Relaxed structures: PdNb2Te6

Sheets with different numbers of layers were taken from layered PdNb2Te6, stacked as in the bulk. Each sheet stands free in vacuum, and its atoms and in-plane lattice relaxed.

PdNb2Te6 (C2/m), relaxed in r2SCAN+D3(BJ)-ATM (our DFT code):
{"group": "C2/m", "cell": {"a": 13.778, "b": 3.582, "c": 11.289, "beta": 117.49}, "sites": [["Nb", "4i", 0.1725, 0.5, 0.2843], ["Pd", "2a", 0, 0, 0], ["Te", "4i", 0.0002, 0, 0.7663], ["Te", "4i", 0.1627, 0.5, 0.5399], ["Te", "4i", 0.2145, 0, 0.1222]]}

PdNb2Te6 (C2/m), relaxed in optB88-vdW (CP2K):
{"group": "C2/m", "cell": {"a": 13.993, "b": 3.636, "c": 11.524, "beta": 117.55}, "sites": [["Nb", "4i", 0.1732, 0.5, 0.2853], ["Pd", "2a", 0, 0, 0], ["Te", "4i", 0.0007, 0, 0.2341], ["Te", "4i", 0.1612, 0.5, 0.5398], ["Te", "4i", 0.2157, 0, 0.1246]]}

A sheet of PdNb2Te6 (C2/m), 1 layer, relaxed in r2SCAN+D3(BJ) (our DFT code):
9
Lattice="10.2218 -0.0213 0 -0.6178 3.5212 0 0 0 17.2544" pbc="T T F"
Te 1.518 0.266 6.498
Te 7.539 3.137 7.048
Te 4.811 0.844 7.171
Nb 2.561 2.264 8.186
Pd 0 0 8.627
Nb 7.043 1.236 9.068
Te 4.793 2.656 10.083
Te 2.065 0.362 10.206
Te 8.086 3.234 10.756

A sheet of PdNb2Te6 (C2/m), 1 layer, relaxed in rVV10 (our DFT code):
9
Lattice="10.3439 -0.0158 0 -0.6232 3.5521 0 0 0 17.2544" pbc="T T F"
Te 1.534 0.269 6.452
Te 7.626 3.169 7.009
Te 4.863 0.853 7.137
Nb 2.58 2.283 8.185
Pd 0 0 8.627
Nb 7.141 1.253 9.069
Te 4.858 2.683 10.118
Te 2.094 0.367 10.246
Te 8.187 3.267 10.802

A sheet of PdNb2Te6 (C2/m), 1 layer, relaxed in r2SCAN+D3(BJ)-ATM (our DFT code):
9
Lattice="10.2309 -0.0212 0 -0.6183 3.5241 0 0 0 17.2544" pbc="T T F"
Te 1.52 0.267 6.5
Te 7.546 3.14 7.05
Te 4.814 0.845 7.173
Nb 2.565 2.266 8.186
Pd 0 0 8.627
Nb 7.048 1.237 9.069
Te 4.799 2.658 10.081
Te 2.067 0.363 10.204
Te 8.092 3.236 10.754

A sheet of PdNb2Te6 (C2/m), 1 layer, relaxed in optB88-vdW (CP2K):
9
Lattice="10.4117 -0.0135 0 -0.6265 3.5707 0 0 0 17.2544" pbc="T T F"
Te 1.564 0.274 6.467
Te 7.674 3.187 7.026
Te 4.89 0.858 7.131
Nb 2.617 2.299 8.182
Pd 0 0 8.627
Nb 7.168 1.258 9.072
Te 4.895 2.699 10.123
Te 2.111 0.37 10.228
Te 8.221 3.283 10.787

A sheet of PdNb2Te6 (C2/m), 2 layers, relaxed in r2SCAN+D3(BJ) (our DFT code):
18
Lattice="10.253 -0.0143 0 -0.6173 3.5183 0 0 0 24.0754" pbc="T T F"
Te 1.508 0.265 6.537
Te 7.569 3.141 7.062
Te 4.809 0.844 7.197
Nb 2.562 2.263 8.217
Pd 9.625 3.502 8.663
Nb 7.043 1.236 9.069
Te 4.803 2.656 10.112
Te 2.068 0.363 10.235
Te 8.067 3.229 10.755
Te 0.177 1.844 13.32
Te 6.794 1.192 13.84
Te 3.441 2.417 13.963
Nb 1.818 0.319 15.006
Pd 8.872 1.557 15.412
Nb 5.683 2.81 15.859
Te 4.052 0.711 16.879
Te 0.676 1.932 17.014
Te 7.354 1.29 17.538

A sheet of PdNb2Te6 (C2/m), 2 layers, relaxed in rVV10 (our DFT code):
18
Lattice="10.3978 -0.0077 0 -0.6237 3.5547 0 0 0 24.0754" pbc="T T F"
Te 1.503 0.264 6.451
Te 7.65 3.174 6.982
Te 4.851 0.851 7.123
Nb 2.567 2.282 8.169
Pd 9.738 3.541 8.622
Nb 7.131 1.251 9.028
Te 4.854 2.684 10.109
Te 2.08 0.365 10.226
Te 8.157 3.263 10.76
Te 0.207 1.868 13.315
Te 6.907 1.212 13.85
Te 3.51 2.448 13.966
Nb 1.856 0.326 15.048
Pd 9.024 1.583 15.454
Nb 5.797 2.849 15.907
Te 4.136 0.726 16.952
Te 0.714 1.957 17.093
Te 7.484 1.313 17.624

A sheet of PdNb2Te6 (C2/m), 2 layers, relaxed in r2SCAN+D3(BJ)-ATM (our DFT code):
18
Lattice="10.2684 -0.015 0 -0.6184 3.5248 0 0 0 24.0754" pbc="T T F"
Te 1.518 0.266 6.516
Te 7.584 3.147 7.041
Te 4.82 0.846 7.175
Nb 2.572 2.268 8.192
Pd 9.644 3.509 8.638
Nb 7.057 1.238 9.047
Te 4.816 2.662 10.087
Te 2.074 0.364 10.209
Te 8.083 3.235 10.73
Te 0.173 1.847 13.345
Te 6.801 1.193 13.866
Te 3.44 2.42 13.989
Nb 1.817 0.319 15.029
Pd 8.881 1.558 15.437
Nb 5.684 2.814 15.883
Te 4.055 0.711 16.901
Te 0.672 1.935 17.035
Te 7.357 1.291 17.56

A sheet of PdNb2Te6 (C2/m), 2 layers, relaxed in optB88-vdW (CP2K):
18
Lattice="10.457 -0.0076 0 -0.6272 3.5747 0 0 0 24.0754" pbc="T T F"
Te 1.541 0.27 6.421
Te 7.689 3.191 6.961
Te 4.878 0.856 7.082
Nb 2.603 2.299 8.128
Pd 9.801 3.562 8.575
Nb 7.158 1.256 8.996
Te 4.889 2.7 10.079
Te 2.097 0.368 10.171
Te 8.201 3.281 10.704
Te 0.211 1.879 13.371
Te 6.942 1.218 13.905
Te 3.522 2.46 13.997
Nb 1.881 0.33 15.079
Pd 9.068 1.591 15.501
Nb 5.808 2.861 15.947
Te 4.161 0.73 16.993
Te 0.723 1.969 17.114
Te 7.497 1.315 17.654
